Relaxed surfaces of Sn3MgO7 (P-1)

Miller indices refer to the conventional cell with roughly a = 5.8 Å, b = 7.4 Å, c = 7.2 Å, alpha = 64.1°, beta = 104.3°, gamma = 108.7°. A slab's termination, or an adsorbate's site, needn't be the most stable one. Unless it was free, the lattice is the bulk crystal's, which may come from another functional.

A (011) slab (4 Mg, 28 O and 12 Sn atoms), relaxed in r2SCAN:
44
Lattice="5.8312 0 0 0.6778 7.6694 0 0 0 25.1105" pbc="T T F"
O 2.599 6.705 7.127
O 5.404 7.606 7.325
Sn 0.795 0.532 7.743
O 5.624 2.37 7.717
O 2.32 1.928 7.782
Sn 4.229 6.136 8.108
Sn 1.26 3.566 8.37
Mg 4.033 1.5 8.598
O 5.986 5.212 8.641
O 3.12 4.487 8.775
O 0.53 0.332 9.75
O 4.302 7.297 9.758
O 1.407 3.123 10.343
O 4.349 2.417 10.38
Mg 6.32 6.231 10.418
Sn 3.205 3.986 10.866
Sn 0.198 1.687 11.222
O 2.22 5.734 11.205
O 4.877 5.16 11.452
Sn 3.678 7.03 11.664
O 4.897 0.201 12.183
O 1.953 0.999 12.167
O 0.31 2.837 12.943
O 3.197 3.636 12.928
Sn 5.094 4.475 13.446
O 3.895 6.346 13.658
Sn 2.065 2.15 13.888
O 0.721 5.771 13.905
Sn 5.567 7.519 14.244
O 3.745 1.419 14.73
Mg 2.452 5.274 14.692
O 0.856 0.713 14.767
O 1.732 3.504 15.361
O 4.47 4.209 15.352
O 5.651 7.019 16.336
Mg 4.061 2.336 16.513
O 2.786 6.293 16.47
Sn 1.003 0.27 16.74
Sn 4.543 5.369 17.003
O 5.774 1.908 17.328
O 2.47 1.466 17.394
Sn 1.468 3.304 17.368
O 3.368 3.899 17.785
O 6.173 4.801 17.983

A (010) slab (4 Mg, 28 O and 12 Sn atoms), relaxed in r2SCAN:
44
Lattice="5.8312 0 0 -1.5852 6.9838 0 0 0 26.36" pbc="T T F"
O 0.637 4.888 7.105
O 2.256 1.739 7.238
Sn 0.703 6.773 7.624
O 3.411 4.085 8.07
O 4.148 0.073 8.197
Sn 1.501 3.473 8.289
Mg 4.032 2.132 8.501
O 0.034 2.393 9.069
O -0.595 6.673 9.103
Sn 3.462 5.673 9.372
O 2.612 2.195 9.981
O 1.676 4.744 10.048
Sn 0.881 1.207 10.562
O 4.358 4.511 10.77
O 4.944 0.228 10.866
Sn 2.804 3.543 11.56
Mg 0.233 4.952 11.598
O 0.41 6.947 11.701
O 0.828 2.774 11.938
Sn 3.794 0.16 12.562
O 3.862 2.248 12.696
O 2.271 5.094 12.77
O -0.287 4.665 13.59
O 5.538 0.527 13.664
Sn -0.226 2.614 13.798
O 2.74 0.001 14.422
O 1.573 2.811 14.659
Mg 1.75 4.806 14.762
Sn -0.821 6.215 14.8
O 4.455 2.547 15.494
O 3.456 5.247 15.59
Sn 2.687 1.567 15.798
O 0.308 5.015 16.312
O 0.956 0.579 16.379
Sn 4.352 4.085 16.988
O 3.534 0.381 17.291
O 2.578 3.085 17.257
Mg 5.367 0.642 17.859
Sn 0.482 6.285 18.071
O -0.58 2.701 18.163
O 4.403 5.673 18.291
Sn 1.28 2.985 18.736
O 1.313 1.036 19.122
O 1.346 4.87 19.255

A (-121) slab (6 Mg, 42 O and 18 Sn atoms), relaxed in r2SCAN:
66
Lattice="8.1733 0 0 -0.9196 9.1941 0 0 0 25.0545" pbc="T T F"
O 0.648 8.299 7.204
O 5.731 7.194 7.735
O 5.555 2.526 8.002
O 2.762 6.561 8.332
Sn 2.164 8.594 8.377
O 2.693 1.473 8.534
Mg 6.64 4.247 8.543
Sn -0.736 7.69 8.545
O -0.149 5.65 8.593
O 7.956 0.539 8.898
Sn 3.925 3.124 8.887
O 4.879 4.844 9.142
O 3.932 8.835 9.203
O 2.024 3.794 9.318
Sn 4.56 6.826 9.326
Mg 6.135 1.119 9.36
Sn 0.938 2.018 9.472
Sn 1.493 5.745 9.737
O 1.009 7.859 9.917
O 7.382 3.005 9.974
O 6.309 7.244 10.369
O 4.631 2.423 10.689
O 3.227 6.386 10.981
O 1.632 1.502 11.242
O 0.511 5.67 11.524
O 6.733 0.862 11.691
Sn 6.337 3.001 11.819
Mg 1.724 7.715 11.905
O 5.765 4.918 12.051
O 3.826 0.065 12.191
Sn 6.985 6.63 12.198
Sn 3.332 2.048 12.273
O 2.827 3.967 12.429
O -0.078 8.268 12.625
Sn 0.336 0.992 12.781
O -0.157 2.975 12.864
Sn 3.937 5.605 12.856
O 5.157 7.316 13.003
Mg 1.025 4.52 13.149
Sn 5.505 0.04 13.235
O 5.109 2.179 13.364
O 2.238 6.565 13.53
O 2.037 1.538 13.812
O -0.478 5.848 14.073
O 7.211 0.617 14.365
O 4.613 4.991 14.686
O 4.459 0.036 15.08
O 1.74 4.376 15.137
Sn 1.256 6.49 15.317
Sn 2.73 1.022 15.582
Mg 5.707 1.922 15.694
Sn 6.362 5.409 15.729
O 0.725 8.44 15.736
O 6.991 3.4 15.852
O 6.043 7.391 15.913
O 3.886 2.502 16.156
Sn 6.997 9.111 16.168
O 0.975 1.568 16.521
Sn 3.485 4.545 16.509
O 2.898 6.585 16.461
Mg 4.282 7.988 16.511
Sn 0.585 3.64 16.678
O -0.013 5.673 16.722
O 6.287 0.515 17.053
O 5.192 5.041 17.319
O 2.101 3.936 17.85

A (-143) slab (12 Mg, 84 O and 36 Sn atoms), relaxed in r2SCAN with the first 66 atoms held:
132
Lattice="9.24 0 0 3.5489 16.4154 0 0 0 25.4097" pbc="T T F"
O 9.036 1.626 10.626
O 5.474 8.403 10.631
O 7.053 11.036 10.603
O 1.748 3.971 10.655
O 9.208 13.205 10.715
O 3.708 6.185 10.815
O 10.898 15.518 10.773
Mg 7.097 3.028 10.927
Sn 9.453 5.239 10.891
Sn 5.917 6.328 10.94
Sn 11.223 13.497 10.916
Sn 9.016 11.253 11.027
Mg 7.835 14.553 11.04
Sn 3.71 4.084 11.051
Sn 5.48 12.342 11.076
O 4.034 2.063 11.194
O 11.225 11.396 11.152
O 5.725 4.376 11.252
O 9.458 9.178 11.336
O 3.945 13.61 11.312
O 5.896 15.955 11.342
O 7.88 6.545 11.365
O 10.305 6.513 12.324
O 6.598 13.517 12.347
O 8.726 3.88 12.352
O 3.22 8.682 12.436
O 8.549 15.863 12.376
O 6.96 1.662 12.536
O 4.911 10.995 12.494
Sn 3.465 0.715 12.612
Sn 5.235 8.973 12.637
Mg 4.659 14.92 12.649
Sn 9.169 1.805 12.662
Sn 3.028 6.729 12.748
Sn 8.732 7.818 12.797
Mg 11.087 10.03 12.761
Sn 10.511 15.976 12.773
O 5.237 6.872 12.874
O 10.835 13.954 12.916
O 7.197 9.086 13.034
O 12.526 16.268 12.974
O 1.892 2.021 13.086
O 3.471 4.654 13.058
O 9.148 11.432 13.063
O 4.317 1.989 14.045
O 9.85 8.994 14.068
O 2.561 11.339 14.097
O 6.288 15.772 14.073
O 6.472 4.158 14.157
O 8.163 6.471 14.215
Sn 10.266 12.607 14.334
O 4.521 13.553 14.257
Sn 8.487 4.45 14.358
Mg 7.911 10.396 14.37
Sn 6.73 13.697 14.383
Sn 6.28 2.205 14.469
Sn 2.744 3.295 14.519
Mg 5.1 5.506 14.482
Sn 4.523 11.452 14.494
O 8.489 2.349 14.595
O 4.847 9.431 14.637
O 6.538 11.744 14.695
O 6.723 0.13 14.779
O 1.209 4.563 14.755
O 3.161 6.908 14.784
O 8.693 13.913 14.807
O 6.176 3.83 6.967
O 8.251 5.828 7.149
O 10.152 7.971 7.272
O 3.257 6.074 7.557
Sn 10.327 6.057 7.57
Sn 8.076 3.874 7.724
O 0.944 4.083 7.651
Mg 7.033 7.309 7.723
Sn 4.742 4.798 7.843
O 5.46 8.65 7.788
O 8.639 1.959 7.982
O 3.799 15.658 8.745
O 2.442 1.172 8.789
Mg 3.987 7.675 8.77
O 5.741 6.197 8.872
O 7.842 8.574 8.943
O 4.031 3.429 9.037
O 11.676 12.938 8.979
Mg 1.117 2.597 9.142
O 9.733 10.672 9.099
Sn 9.831 8.652 9.216
O 2.637 9.035 9.206
Sn 8.067 0.459 9.344
Sn 4.385 1.333 9.34
Sn 6.212 9.723 9.271
Sn 2.613 11.03 9.267
O 7.809 15.788 9.342
Sn 5.675 15.582 9.374
O 6.363 1.615 9.485
O 10.106 6.583 9.526
O 4.684 11.059 9.564
O 8.125 4.243 9.703
O 6.245 13.695 9.698
O 4.072 4.291 15.707
O 9.501 11.255 15.712
O 11.062 13.89 15.846
O 2.091 1.95 15.883
O 5.834 6.919 15.925
Sn 10.07 9.367 16.035
Sn 7.812 7.201 16.07
Sn 4.13 8.074 16.065
O 7.937 9.161 16.068
Sn 3.892 13.919 16.142
Sn 9.534 15.226 16.139
O 3.868 15.914 16.203
Sn 5.915 16.297 16.194
Mg 1.84 5.937 16.268
O 6.012 14.277 16.311
O 8.166 5.105 16.372
O 4.07 12.011 16.431
O 6.456 2.337 16.537
O 7.903 16.375 16.467
Mg 8.21 0.859 16.639
O 9.755 7.361 16.621
O 2.707 9.291 16.665
O 3.558 6.575 17.427
Sn 7.456 3.736 17.567
O 10.286 16.3 17.622
Mg 5.164 1.224 17.687
Sn 4.121 4.66 17.686
Sn 1.87 2.477 17.84
O 2.014 4.45 17.759
O 8.94 2.459 17.853
O 2.045 0.563 18.138
O 3.946 2.706 18.26
O 6.021 4.703 18.442
